Relaxed structures from a DFT study of Al on Si's site at the Si core of the basal 90° Shockley partial in SiC (P63mc)

They can include metastable forms and reference structures, such as a clean host or a free molecule. Learned potentials proposed many of the starting structures, and made any amorphous part.

The host after the guest has left (448 C and 448 Si atoms), relaxed in r2SCAN:
896
Lattice="19.5527 -20.1928 -1.5565 17.7566 20.1928 1.5522 0 0 12.3107" pbc="T T T"
C 8.889 -5.504 -0.064
C 17.579 -17.965 -0.015
Si 19.37 -17.342 -0.01
C 19.454 -15.448 -0.011
Si 15.938 -14.795 -0.012
Si 21.243 -14.823 -0.012
C 15.969 -12.904 -0.012
C 21.283 -12.92 -0.014
Si 14.205 -12.275 -0.012
Si 19.511 -12.287 -0.013
Si 24.852 -12.309 -0.021
C 14.204 -10.401 -0.013
C 19.52 -10.395 -0.012
C 24.865 -10.397 -0.015
Si 12.428 -9.79 -0.015
Si 17.742 -9.765 -0.012
Si 23.083 -9.755 -0.013
Si 28.432 -9.76 -0.017
C 12.411 -7.916 -0.02
C 17.72 -7.872 -0.011
C 23.075 -7.844 -0.01
C 28.441 -7.831 -0.01
Si 8.882 -7.353 -0.036
Si 14.17 -7.282 -0.013
Si 19.489 -7.24 -0.01
Si 24.857 -7.197 -0.009
Si 30.234 -7.205 -0.018
C 14.129 -5.405 -0.01
C 19.435 -5.35 -0.009
C 24.828 -5.285 -0.004
C 30.26 -5.288 -0.021
Si 10.643 -4.887 -0.02
Si 5.408 -4.812 -0.022
Si 15.873 -4.748 -0.008
Si 21.2 -4.706 -0.01
Si 32.081 -4.689 -0.012
Si 26.618 -4.617 0.03
C 10.652 -3.056 -0.01
C 5.49 -2.926 -0.02
C 15.773 -2.857 -0.001
C 21.085 -2.81 -0.012
C 32.163 -2.783 -0.017
Si 13.988 -2.254 0.002
Si 3.79 -2.238 0.01
Si 19.265 -2.197 -0.007
Si 24.64 -2.115 0.011
Si 30.375 -2.107 -0.029
C 13.784 -0.366 0.026
C 19.054 -0.312 -0.004
C 36.011 -0.303 -0.007
C 26.563 -2.683 0.091
C 4.055 -0.345 0.07
Si 5.932 0.244 0.121
Si 11.99 0.229 0.069
Si 27.169 0.537 0.37
Si 9.405 0.204 1.2
C 8.071 -3.028 1.361
Si 25.077 0.535 1.403
C 8.967 2.096 1.411
C 20.231 -17.98 1.532
C 22.119 -15.465 1.528
C 16.806 -15.432 1.526
Si 23.919 -14.85 1.52
Si 18.584 -14.808 1.526
C 13.325 -12.882 1.527
C 18.622 -12.912 1.526
C 23.953 -12.938 1.52
Si 16.856 -12.281 1.526
Si 22.178 -12.295 1.524
C 11.548 -10.41 1.525
C 16.859 -10.397 1.526
C 22.19 -10.394 1.526
C 27.539 -10.408 1.522
Si 9.772 -9.807 1.523
Si 15.083 -9.776 1.526
Si 20.408 -9.761 1.527
Si 25.76 -9.753 1.524
C 9.764 -7.943 1.51
C 15.062 -7.893 1.525
C 20.39 -7.861 1.528
C 25.761 -7.831 1.529
Si 11.528 -7.325 1.525
Si 16.823 -7.256 1.528
Si 22.166 -7.225 1.529
Si 27.548 -7.187 1.534
C 6.256 -5.456 1.515
C 11.508 -5.464 1.528
C 16.771 -5.371 1.53
C 22.118 -5.33 1.53
C 27.556 -5.267 1.546
Si 8.029 -4.877 1.456
Si 13.241 -4.787 1.528
Si 18.526 -4.725 1.53
Si 23.891 -4.675 1.533
Si 29.384 -4.655 1.532
C 2.889 -2.871 1.54
C 13.167 -2.896 1.54
C 18.411 -2.832 1.533
C 23.774 -2.781 1.535
C 29.454 -2.758 1.533
Si 6.372 -2.358 1.525
Si 11.395 -2.311 1.524
Si 16.609 -2.216 1.54
Si 21.937 -2.174 1.532
Si 33.117 -2.173 1.527
C 1.345 -0.317 1.55
C 21.691 -0.292 1.529
C 33.36 -0.28 1.5
Si 19.892 0.329 1.539
Si 35.162 0.337 1.523
Si 29.925 0.395 1.523
C 3.353 2.195 1.55
C 14.381 2.178 1.548
C 19.724 2.221 1.541
Si 5.182 2.797 1.543
Si 10.752 2.758 1.513
Si 16.153 2.822 1.544
Si 21.468 2.865 1.539
Si 31.857 2.894 1.543
C 5.248 4.698 1.534
C 10.687 4.661 1.529
C 16.067 4.713 1.541
C 21.395 4.75 1.544
C 31.92 4.78 1.542
Si 7.056 5.309 1.507
Si 12.469 5.316 1.538
Si 17.837 5.356 1.541
Si 28.425 5.458 1.547
C 7.077 7.231 1.526
C 12.443 7.227 1.539
C 17.797 7.251 1.542
C 23.117 7.283 1.546
C 28.425 7.322 1.542
Si 10.654 7.855 1.536
Si 16.012 7.87 1.542
Si 21.341 7.887 1.544
Si 26.65 7.916 1.547
C 10.657 9.773 1.541
C 16.006 9.765 1.543
C 21.328 9.765 1.542
C 26.643 9.777 1.538
Si 14.229 10.403 1.543
Si 19.557 10.396 1.542
Si 24.866 10.383 1.539
C 14.251 12.309 1.546
C 19.571 12.287 1.544
C 24.865 12.251 1.534
Si 16.04 12.93 1.546
Si 21.347 12.899 1.541
C 16.096 14.824 1.548
C 21.389 14.781 1.542
Si 17.892 15.45 1.548
Si 27.661 -2.092 1.607
C 11.155 -0.421 1.59
C 16.391 -0.331 1.557
Si 3.152 0.303 1.567
Si 14.569 0.285 1.581
C 30.082 2.288 1.558
C 24.91 2.386 1.551
Si 26.661 2.992 1.601
C 26.664 4.847 1.573
Si 23.146 5.404 1.55
C 18.005 17.346 1.554
Si 16.256 17.995 1.551
C 28.155 -0.239 1.736
C 6.745 -0.522 1.757
C 8.277 -0.527 2.47
Si 8.808 -2.357 2.904
Si 8.882 -7.34 3.044
C 8.878 -5.48 3.019
Si 10.617 -4.831 3.048
Si 24.681 -2.119 3.043
C 24.409 -0.237 3
C 30.819 -0.249 3.014
Si 22.552 0.36 3.048
Si 7.941 2.72 2.97
C 7.954 4.643 3.025
C 17.574 -17.964 3.065
Si 19.366 -17.341 3.068
C 19.452 -15.447 3.066
Si 15.949 -14.781 3.066
Si 21.24 -14.822 3.065
C 15.976 -12.897 3.066
C 21.281 -12.92 3.063
Si 14.207 -12.277 3.067
Si 19.51 -12.287 3.065
Si 24.854 -12.311 3.057
C 14.206 -10.404 3.066
C 19.519 -10.395 3.066
C 24.866 -10.398 3.063
Si 12.431 -9.795 3.063
Si 17.741 -9.766 3.066
Si 23.084 -9.756 3.065
Si 28.432 -9.759 3.063
C 12.417 -7.926 3.058
C 17.719 -7.874 3.067
C 23.075 -7.844 3.067
C 28.441 -7.83 3.073
Si 14.172 -7.283 3.062
Si 19.488 -7.241 3.067
Si 24.858 -7.199 3.067
Si 30.234 -7.205 3.075
C 14.132 -5.406 3.063
C 19.433 -5.352 3.07
C 24.831 -5.288 3.068
C 30.262 -5.288 3.084
Si 5.409 -4.818 3.064
Si 15.873 -4.746 3.069
Si 21.198 -4.708 3.069
Si 32.087 -4.696 3.074
Si 26.621 -4.62 3.075
C 5.496 -2.94 3.072
C 10.574 -2.936 3.055
C 15.769 -2.853 3.076
C 21.079 -2.815 3.069
C 32.182 -2.802 3.078
C 26.571 -2.687 3.078
Si 3.785 -2.248 3.079
Si 13.979 -2.247 3.084
Si 19.262 -2.199 3.073
Si 30.412 -2.111 3.069
C 13.698 -0.365 3.138
C 3.972 -0.349 3.109
C 19.044 -0.315 3.071
C 36.001 -0.301 3.074
Si 5.766 0.241 3.145
Si 0.504 0.322 3.092
Si 17.245 0.312 3.084
Si 32.563 0.361 3.051
C 6.068 2.132 3.066
C 11.661 2.121 3.084
C 17.069 2.205 3.081
C 22.353 2.247 3.08
C 32.71 2.256 3.076
C 27.525 2.377 3.148
Si 2.487 2.831 3.091
Si 13.452 2.783 3.088
Si 18.824 2.844 3.078
Si 24.07 2.93 3.1
Si 34.485 2.871 3.076
Si 29.276 2.999 3.092
C 13.376 4.682 3.079
C 18.74 4.731 3.08
C 24.029 4.801 3.1
C 29.299 4.851 3.082
Si 9.758 5.28 3.063
Si 15.156 5.336 3.081
Si 20.499 5.374 3.082
Si 25.782 5.445 3.106
Si 31.069 5.436 3.081
C 9.757 7.209 3.074
C 15.121 7.239 3.081
C 20.462 7.263 3.082
C 25.769 7.311 3.09
Si 7.977 7.864 3.068
Si 13.332 7.861 3.08
Si 18.682 7.878 3.081
Si 23.993 7.904 3.085
Si 29.309 7.919 3.082
C 13.331 9.768 3.082
C 18.671 9.765 3.081
C 23.982 9.77 3.079
Si 11.552 10.42 3.08
Si 16.898 10.399 3.082
Si 22.21 10.391 3.08
C 11.568 12.344 3.084
C 16.918 12.298 3.084
C 22.216 12.271 3.079
Si 18.699 12.918 3.083
Si 23.99 12.868 3.073
Si 13.366 12.952 3.083
C 18.753 14.808 3.086
C 13.411 14.852 3.085
Si 20.539 15.428 3.084
Si 15.222 15.467 3.087
C 15.328 17.366 3.088
Si 18.911 17.98 3.094
Si 11.82 0.22 3.185
Si 27.874 0.564 3.442
Si 8.339 0.214 4.292
C 8.057 -3.006 4.495
Si 29.969 0.54 4.472
C 8.795 2.082 4.501
C 20.23 -17.978 4.606
Si 22.037 -17.359 4.609
C 22.118 -15.463 4.602
C 16.804 -15.434 4.605
Si 18.583 -14.809 4.606
Si 23.919 -14.848 4.595
C 13.322 -12.889 4.606
C 18.622 -12.912 4.605
C 23.953 -12.937 4.596
Si 16.856 -12.281 4.606
Si 22.178 -12.294 4.601
C 11.549 -10.41 4.602
C 16.859 -10.397 4.606
C 22.19 -10.394 4.603
C 27.538 -10.409 4.599
Si 9.772 -9.808 4.598
Si 15.083 -9.774 4.604
Si 20.408 -9.76 4.605
Si 25.76 -9.753 4.602
C 9.765 -7.945 4.583
C 15.061 -7.89 4.603
C 20.392 -7.859 4.606
C 25.76 -7.829 4.607
Si 11.527 -7.322 4.588
Si 16.823 -7.256 4.605
Si 22.169 -7.222 4.606
Si 27.543 -7.178 4.612
C 6.257 -5.462 4.596
C 11.507 -5.458 4.581
C 16.771 -5.37 4.608
C 22.124 -5.325 4.607
C 27.534 -5.243 4.625
Si 8.02 -4.868 4.555
Si 13.247 -4.798 4.602
Si 18.525 -4.726 4.609
Si 23.902 -4.668 4.606
Si 29.338 -4.604 4.609
C 2.891 -2.865 4.62
C 13.181 -2.918 4.612
C 18.41 -2.833 4.612
C 23.808 -2.766 4.598
C 29.337 -2.63 4.605
Si 11.414 -2.364 4.625
Si 6.376 -2.299 4.608
Si 16.61 -2.217 4.615
Si 21.948 -2.172 4.601
Si 33.128 -2.174 4.608
C 1.36 -0.317 4.64
C 16.404 -0.331 4.622
C 21.691 -0.293 4.578
C 33.361 -0.282 4.606
Si 14.594 0.287 4.639
Si 19.89 0.328 4.6
Si 35.159 0.338 4.616
Si 25.117 0.387 4.598
C 3.367 2.189 4.633
C 14.397 2.181 4.622
C 19.719 2.22 4.616
C 24.957 2.285 4.632
C 30.14 2.391 4.621
Si 10.682 2.685 4.597
Si 5.202 2.783 4.626
Si 16.16 2.825 4.62
Si 21.461 2.865 4.616
Si 31.891 2.937 4.617
C 10.654 4.62 4.609
C 5.255 4.688 4.614
C 16.071 4.714 4.618
C 21.392 4.751 4.62
C 26.661 4.834 4.648
C 31.94 4.809 4.618
Si 7.063 5.295 4.587
Si 12.451 5.296 4.615
Si 17.839 5.357 4.619
Si 23.139 5.417 4.627
Si 28.425 5.448 4.631
C 7.08 7.223 4.603
C 12.435 7.216 4.617
C 17.798 7.252 4.62
C 23.114 7.291 4.624
C 28.425 7.316 4.623
Si 10.652 7.855 4.613
Si 16.013 7.871 4.619
Si 21.338 7.89 4.621
Si 26.65 7.914 4.626
C 10.657 9.774 4.618
C 16.006 9.766 4.62
C 21.326 9.767 4.619
C 26.643 9.775 4.615
Si 14.229 10.405 4.62
Si 19.556 10.397 4.62
Si 24.868 10.385 4.616
C 14.25 12.312 4.622
C 19.57 12.287 4.621
C 24.866 12.255 4.611
Si 16.04 12.931 4.622
Si 21.346 12.898 4.619
C 16.095 14.825 4.625
C 21.388 14.779 4.621
Si 17.891 15.451 4.626
C 18.004 17.35 4.632
Si 16.253 17.995 4.629
Si 27.379 -2.064 4.673
C 6.593 -0.402 4.686
Si 3.179 0.298 4.666
Si 26.668 2.973 4.675
C 11.024 -0.534 4.834
C 26.892 -0.232 4.797
C 9.482 -0.554 5.511
Si 8.974 -2.386 5.969
C 17.579 -17.965 6.141
Si 19.37 -17.342 6.145
C 19.454 -15.448 6.144
Si 15.938 -14.795 6.144
Si 21.243 -14.823 6.143
C 15.969 -12.904 6.143
C 21.283 -12.92 6.141
Si 14.205 -12.275 6.143
Si 19.511 -12.287 6.143
Si 24.852 -12.309 6.135
C 14.204 -10.401 6.142
C 19.52 -10.395 6.143
C 24.865 -10.397 6.14
Si 12.428 -9.79 6.141
Si 17.742 -9.765 6.143
Si 23.083 -9.755 6.142
Si 28.432 -9.76 6.139
C 12.411 -7.916 6.135
C 17.72 -7.872 6.144
C 23.075 -7.844 6.145
C 28.441 -7.831 6.146
Si 8.882 -7.353 6.119
Si 14.17 -7.282 6.142
Si 19.489 -7.24 6.145
Si 24.857 -7.197 6.146
Si 30.234 -7.205 6.138
C 8.889 -5.504 6.091
C 14.129 -5.405 6.145
C 19.435 -5.35 6.146
C 30.26 -5.288 6.134
Si 10.643 -4.887 6.135
Si 5.408 -4.812 6.133
Si 15.873 -4.748 6.148
Si 21.2 -4.706 6.145
Si 32.081 -4.689 6.143
C 10.652 -3.056 6.145
C 5.49 -2.926 6.135
C 21.085 -2.81 6.143
C 32.163 -2.783 6.138
Si 19.264 -2.197 6.148
Si 30.375 -2.107 6.126
C 24.231 -0.261 6.102
C 36.011 -0.303 6.149
C 30.642 -0.216 6.079
Si 22.487 0.351 6.128
Si 32.496 0.371 6.124
C 11.688 2.122 6.14
Si 7.952 2.723 6.089
C 7.957 4.646 6.124
Si 9.758 5.284 6.143
Si 7.977 7.864 6.145
C 24.828 -5.285 6.151
Si 26.618 -4.617 6.186
C 15.773 -2.857 6.155
C 26.563 -2.683 6.246
Si 13.988 -2.254 6.157
Si 3.79 -2.238 6.165
Si 24.64 -2.115 6.166
C 13.784 -0.366 6.181
C 4.055 -0.345 6.225
C 19.054 -0.312 6.151
Si 11.99 0.229 6.224
Si 0.499 0.323 6.166
Si 17.24 0.311 6.164
C 6.099 2.141 6.182
C 17.067 2.204 6.161
C 22.344 2.246 6.151
C 32.698 2.257 6.154
C 27.514 2.355 6.227
Si 13.464 2.795 6.152
Si 18.824 2.841 6.158
Si 24.064 2.934 6.154
Si 29.267 2.947 6.175
Si 34.481 2.868 6.157
C 13.381 4.689 6.154
C 18.74 4.729 6.158
C 24.027 4.803 6.158
C 29.292 4.82 6.168
Si 15.159 5.339 6.155
Si 20.5 5.373 6.16
Si 25.781 5.443 6.18
Si 31.063 5.425 6.159
C 9.758 7.212 6.151
C 15.123 7.24 6.157
C 20.462 7.262 6.16
C 25.768 7.31 6.167
Si 13.333 7.86 6.155
Si 18.682 7.878 6.159
Si 23.993 7.903 6.162
Si 29.309 7.92 6.159
C 13.333 9.766 6.157
C 18.671 9.765 6.159
C 23.983 9.77 6.156
Si 11.555 10.415 6.158
Si 16.898 10.399 6.159
Si 22.21 10.39 6.158
C 11.574 12.333 6.162
C 16.918 12.298 6.161
C 22.216 12.27 6.157
Si 13.368 12.949 6.163
Si 18.699 12.919 6.161
Si 23.99 12.866 6.152
C 13.417 14.848 6.167
C 18.753 14.809 6.163
Si 20.539 15.43 6.162
Si 15.225 15.466 6.165
C 15.335 17.364 6.169
Si 18.913 17.98 6.174
Si 5.932 0.244 6.277
Si 27.168 0.537 6.525
Si 9.405 0.204 7.355
C 8.071 -3.028 7.517
Si 8.029 -4.877 7.611
Si 25.077 0.535 7.557
C 8.967 2.096 7.567
C 20.231 -17.98 7.687
C 22.119 -15.465 7.683
C 16.806 -15.432 7.682
Si 23.919 -14.85 7.676
Si 18.584 -14.808 7.682
C 13.325 -12.882 7.683
C 18.622 -12.912 7.681
C 23.953 -12.938 7.676
Si 16.856 -12.281 7.681
Si 22.178 -12.295 7.68
C 11.548 -10.41 7.681
C 16.859 -10.397 7.681
C 22.19 -10.394 7.681
C 27.539 -10.408 7.677
Si 9.772 -9.807 7.678
Si 15.083 -9.776 7.681
Si 20.408 -9.761 7.682
Si 25.76 -9.753 7.679
C 9.764 -7.943 7.665
C 15.062 -7.893 7.68
C 20.39 -7.861 7.684
C 25.761 -7.831 7.684
Si 11.528 -7.325 7.68
Si 16.823 -7.256 7.683
Si 22.166 -7.225 7.684
Si 27.548 -7.187 7.689
C 6.256 -5.456 7.67
C 11.508 -5.464 7.683
C 16.771 -5.371 7.686
C 22.118 -5.33 7.686
C 27.556 -5.267 7.701
Si 13.241 -4.787 7.683
Si 18.526 -4.725 7.686
Si 23.891 -4.675 7.688
Si 29.384 -4.655 7.688
C 2.889 -2.871 7.696
C 13.167 -2.896 7.695
C 18.411 -2.832 7.688
C 23.774 -2.781 7.69
C 29.454 -2.758 7.688
Si 6.372 -2.358 7.68
Si 11.395 -2.311 7.68
Si 16.609 -2.216 7.695
Si 21.937 -2.174 7.687
Si 33.117 -2.173 7.682
C 11.155 -0.421 7.746
C 1.345 -0.317 7.705
C 16.391 -0.331 7.712
C 21.691 -0.292 7.684
C 33.36 -0.28 7.655
Si 3.152 0.303 7.722
Si 14.569 0.285 7.737
Si 19.892 0.329 7.694
Si 35.162 0.337 7.679
Si 29.925 0.395 7.679
C 3.353 2.195 7.705
C 14.381 2.178 7.704
C 19.724 2.221 7.696
C 30.082 2.288 7.713
C 24.91 2.386 7.706
Si 5.182 2.797 7.698
Si 10.752 2.758 7.669
Si 16.153 2.822 7.7
Si 21.468 2.865 7.694
Si 31.857 2.894 7.698
C 5.248 4.698 7.689
C 10.687 4.661 7.684
C 16.067 4.713 7.696
C 21.395 4.75 7.699
C 26.664 4.847 7.728
C 31.92 4.78 7.698
Si 7.056 5.309 7.662
Si 12.469 5.316 7.693
Si 17.837 5.356 7.697
Si 23.146 5.404 7.706
Si 28.425 5.458 7.703
C 7.077 7.231 7.681
C 12.443 7.227 7.695
C 17.797 7.251 7.697
C 23.117 7.283 7.702
C 28.425 7.323 7.697
Si 10.654 7.855 7.692
Si 16.012 7.87 7.697
Si 21.341 7.887 7.699
Si 26.65 7.916 7.703
C 10.657 9.773 7.696
C 16.006 9.765 7.698
C 21.328 9.765 7.697
C 26.643 9.777 7.693
Si 14.229 10.403 7.698
Si 19.557 10.396 7.698
Si 24.866 10.383 7.694
C 14.251 12.309 7.701
C 19.571 12.287 7.699
C 24.865 12.251 7.689
Si 16.04 12.93 7.701
Si 21.347 12.899 7.696
C 16.096 14.824 7.704
C 21.389 14.781 7.697
Si 17.892 15.45 7.704
C 18.005 17.346 7.71
Si 16.256 17.995 7.707
Si 27.661 -2.092 7.762
Si 26.661 2.991 7.757
C 6.745 -0.522 7.913
C 28.155 -0.238 7.892
C 8.277 -0.527 8.625
Si 8.808 -2.357 9.06
Si 7.941 2.72 9.125
C 17.574 -17.964 9.22
Si 19.366 -17.341 9.224
C 19.452 -15.447 9.221
Si 15.949 -14.781 9.222
Si 21.241 -14.822 9.22
C 15.976 -12.897 9.222
C 21.281 -12.92 9.219
Si 14.207 -12.277 9.223
Si 19.51 -12.287 9.221
Si 24.854 -12.311 9.212
C 14.206 -10.404 9.221
C 19.519 -10.395 9.221
C 24.866 -10.398 9.218
Si 12.431 -9.795 9.219
Si 17.741 -9.766 9.221
Si 23.084 -9.756 9.22
Si 28.432 -9.759 9.219
C 12.417 -7.926 9.214
C 17.719 -7.874 9.222
C 23.076 -7.844 9.222
C 28.441 -7.83 9.229
Si 8.882 -7.34 9.2
Si 14.172 -7.283 9.217
Si 19.488 -7.241 9.223
Si 24.858 -7.199 9.223
Si 30.234 -7.205 9.23
C 8.878 -5.48 9.174
C 14.132 -5.406 9.218
C 19.433 -5.352 9.225
C 24.831 -5.288 9.224
C 30.262 -5.288 9.239
Si 5.409 -4.818 9.219
Si 10.617 -4.831 9.203
Si 15.873 -4.746 9.225
Si 21.198 -4.707 9.224
Si 32.087 -4.696 9.229
Si 26.621 -4.62 9.23
C 5.496 -2.94 9.227
C 10.574 -2.936 9.21
C 15.769 -2.853 9.232
C 21.079 -2.815 9.225
C 32.183 -2.802 9.233
C 26.571 -2.687 9.233
Si 3.785 -2.248 9.235
Si 13.979 -2.247 9.239
Si 19.262 -2.199 9.228
Si 24.681 -2.119 9.199
Si 30.412 -2.111 9.225
C 19.044 -0.315 9.227
C 36.001 -0.301 9.23
C 24.409 -0.236 9.155
C 30.819 -0.249 9.169
Si 0.504 0.322 9.248
Si 17.245 0.311 9.239
Si 22.552 0.361 9.203
Si 32.563 0.361 9.206
C 6.068 2.132 9.221
C 11.661 2.121 9.24
C 17.069 2.205 9.236
C 22.353 2.247 9.236
C 32.71 2.256 9.231
Si 2.487 2.831 9.247
Si 13.452 2.783 9.243
Si 18.824 2.844 9.233
Si 34.485 2.871 9.231
Si 29.276 2.999 9.248
C 7.954 4.643 9.18
C 13.376 4.682 9.234
C 18.74 4.731 9.235
C 29.299 4.851 9.237
Si 9.758 5.28 9.219
Si 15.156 5.336 9.236
Si 20.499 5.374 9.237
Si 31.069 5.436 9.236
C 9.757 7.209 9.229
C 15.121 7.239 9.236
C 20.462 7.263 9.237
C 25.769 7.311 9.245
Si 7.977 7.864 9.223
Si 13.332 7.861 9.236
Si 18.682 7.878 9.236
Si 23.993 7.904 9.24
Si 29.309 7.919 9.237
C 13.331 9.768 9.237
C 18.671 9.765 9.236
C 23.982 9.77 9.234
Si 11.552 10.42 9.236
Si 16.898 10.399 9.237
Si 22.21 10.39 9.235
C 11.568 12.344 9.24
C 16.918 12.298 9.239
C 22.216 12.271 9.235
Si 18.699 12.918 9.239
Si 23.99 12.868 9.228
Si 13.366 12.952 9.239
C 18.753 14.808 9.241
C 13.411 14.852 9.24
Si 20.539 15.428 9.239
Si 15.222 15.467 9.242
C 15.328 17.366 9.243
Si 18.911 17.98 9.249
C 13.698 -0.365 9.294
C 3.972 -0.349 9.264
Si 5.765 0.241 9.3
Si 11.82 0.22 9.341
C 27.525 2.377 9.303
Si 24.069 2.93 9.256
C 24.029 4.801 9.255
Si 25.782 5.445 9.262
Si 27.875 0.565 9.597
Si 8.339 0.214 10.447
C 8.057 -3.006 10.65
Si 29.969 0.54 10.627
C 9.765 -7.945 10.738
Si 11.527 -7.322 10.744
C 11.507 -5.458 10.736
Si 8.02 -4.868 10.71
C 21.692 -0.292 10.734
C 8.795 2.082 10.656
Si 7.063 5.295 10.742
C 20.23 -17.978 10.761
Si 22.037 -17.359 10.765
C 22.118 -15.463 10.758
C 16.804 -15.434 10.761
Si 18.583 -14.809 10.761
Si 23.919 -14.848 10.751
C 13.322 -12.889 10.761
C 18.622 -12.912 10.76
C 23.953 -12.937 10.751
Si 16.856 -12.281 10.761
Si 22.178 -12.294 10.757
C 11.549 -10.41 10.758
C 16.859 -10.397 10.761
C 22.19 -10.394 10.759
C 27.538 -10.409 10.754
Si 9.772 -9.808 10.753
Si 15.083 -9.774 10.759
Si 20.408 -9.76 10.76
Si 25.76 -9.753 10.757
C 15.061 -7.89 10.758
C 20.392 -7.859 10.761
C 25.76 -7.829 10.762
Si 16.823 -7.256 10.761
Si 22.169 -7.222 10.762
Si 27.543 -7.178 10.768
C 6.257 -5.462 10.751
C 16.771 -5.37 10.763
C 22.124 -5.324 10.763
C 27.534 -5.243 10.78
Si 13.247 -4.798 10.757
Si 18.525 -4.726 10.764
Si 23.902 -4.668 10.761
Si 29.338 -4.604 10.764
C 2.891 -2.865 10.775
C 13.181 -2.918 10.767
C 18.41 -2.833 10.767
C 23.808 -2.765 10.753
C 29.337 -2.63 10.76
Si 11.414 -2.364 10.78
Si 6.376 -2.299 10.763
Si 16.61 -2.217 10.771
Si 21.949 -2.172 10.757
Si 33.128 -2.174 10.764
Si 27.379 -2.063 10.828
C 6.593 -0.402 10.842
C 1.36 -0.317 10.795
C 16.404 -0.331 10.778
C 33.361 -0.282 10.761
Si 3.179 0.298 10.821
Si 14.594 0.287 10.794
Si 19.89 0.328 10.756
Si 35.159 0.337 10.772
Si 25.117 0.387 10.754
C 3.367 2.189 10.789
C 14.397 2.181 10.777
C 19.719 2.22 10.771
C 24.957 2.285 10.787
C 30.14 2.391 10.776
Si 10.682 2.685 10.752
Si 5.202 2.783 10.782
Si 16.16 2.825 10.775
Si 21.461 2.865 10.772
Si 31.891 2.937 10.772
Si 26.668 2.973 10.83
C 10.654 4.62 10.764
C 5.255 4.688 10.769
C 16.071 4.714 10.774
C 21.392 4.751 10.775
C 26.661 4.834 10.804
C 31.94 4.809 10.773
Si 12.451 5.296 10.77
Si 17.839 5.357 10.774
Si 23.139 5.417 10.782
Si 28.425 5.447 10.786
C 7.08 7.223 10.758
C 12.435 7.216 10.772
C 17.799 7.252 10.775
C 23.113 7.291 10.779
C 28.425 7.316 10.778
Si 10.652 7.855 10.769
Si 16.013 7.871 10.774
Si 21.338 7.89 10.776
Si 26.65 7.914 10.781
C 10.657 9.774 10.773
C 16.006 9.766 10.775
C 21.326 9.767 10.775
C 26.643 9.775 10.771
Si 14.229 10.405 10.775
Si 19.556 10.397 10.776
Si 24.868 10.385 10.772
C 14.25 12.312 10.777
C 19.57 12.287 10.777
C 24.866 12.255 10.766
Si 16.04 12.931 10.778
Si 21.346 12.898 10.775
C 16.095 14.825 10.78
C 21.388 14.779 10.776
Si 17.891 15.451 10.781
C 18.004 17.35 10.787
Si 16.253 17.995 10.784
C 11.024 -0.534 10.99
C 26.892 -0.232 10.953
C 9.482 -0.554 11.667
Si 8.974 -2.386 12.124
C 30.642 -0.216 12.234
Si 7.952 2.723 12.244
C 24.232 -0.261 12.258
Si 0.499 0.323 12.322
Si 17.24 0.311 12.32
Si 22.488 0.351 12.283
Si 32.496 0.371 12.279
C 6.098 2.141 12.338
C 11.688 2.122 12.295
C 17.067 2.204 12.317
C 22.344 2.246 12.306
C 32.698 2.257 12.31
Si 13.464 2.795 12.307
Si 18.824 2.841 12.313
Si 24.064 2.934 12.309
Si 29.267 2.947 12.33
Si 34.481 2.868 12.313
C 7.957 4.646 12.28
C 13.381 4.689 12.31
C 18.74 4.729 12.314
C 24.027 4.803 12.314
C 29.292 4.82 12.323
Si 9.758 5.284 12.298
Si 15.159 5.339 12.311
Si 20.5 5.373 12.315
Si 25.781 5.443 12.336
Si 31.062 5.425 12.314
C 9.758 7.212 12.306
C 15.123 7.24 12.312
C 20.462 7.262 12.315
C 25.768 7.31 12.322
Si 7.977 7.864 12.301
Si 13.333 7.86 12.31
Si 18.682 7.878 12.314
Si 23.993 7.903 12.318
Si 29.309 7.92 12.314
C 13.333 9.766 12.312
C 18.671 9.765 12.315
C 23.983 9.77 12.312
Si 11.555 10.415 12.313
Si 16.898 10.399 12.315
Si 22.21 10.39 12.313
C 11.574 12.333 12.317
C 16.918 12.298 12.316
C 22.216 12.27 12.312
Si 13.368 12.949 12.319
Si 18.699 12.919 12.316
Si 23.99 12.866 12.307
C 13.417 14.848 12.322
C 18.753 14.809 12.318
Si 20.539 15.43 12.318
Si 15.225 15.466 12.321
C 15.335 17.364 12.324
Si 18.913 17.98 12.329
C 27.513 2.354 12.382
